Relaxed structures: P4/mmm TiAl(110) on P63/mmc Ti(10-11)

3 cells of TiAl(110) on 3 of Ti(10-11), with [1-11] along [2-1-1-3]; the film is strained by −0.1% and −3.8% in the plane and +2.1% along its normal. The learned potential PET-MAD placed the film on the substrate, for up to three pairs of terminations. DFT then relaxed up to 6 Å on each side of the interface, with the rest of the substrate held and the rest of the film rigid, and the same atoms of each slab alone.

The strained slab of P4/mmm TiAl(110) alone (18 Al and 18 Ti atoms), relaxed in r2SCAN+rVV10:
36
Lattice="1.465 5.2863 0 -8.79 0 0 0 0 24" pbc="T T F"
Al -5.981 0.107 6.971
Ti 0.123 0.988 6.992
Al -2.562 1.87 6.971
Ti -5.249 2.75 6.993
Al 0.856 3.631 6.971
Ti -1.829 4.513 6.993
Al -4.271 0.988 8.942
Al -0.853 2.75 8.942
Al -6.224 4.512 8.942
Ti -1.585 0.107 8.994
Ti -6.957 1.869 8.994
Ti -3.538 3.631 8.994
Al -5.979 0.108 10.99
Ti 0.125 0.988 11.006
Al -2.561 1.87 10.99
Ti -5.246 2.751 11.006
Al 0.858 3.632 10.99
Ti -1.828 4.513 11.006
Ti -1.584 0.108 12.997
Al -4.269 0.989 13
Ti -6.955 1.87 12.997
Al -0.85 2.751 13
Ti -3.537 3.632 12.997
Al -6.222 4.513 13
Al -5.978 0.108 15.039
Ti 0.126 0.989 15.014
Al -2.559 1.87 15.039
Ti -5.245 2.752 15.014
Al 0.859 3.632 15.039
Ti -1.827 4.514 15.014
Ti -1.587 0.107 17.025
Al -4.272 0.988 17.011
Ti -6.959 1.87 17.025
Al -0.853 2.75 17.011
Ti -3.541 3.632 17.025
Al -6.225 4.512 17.011
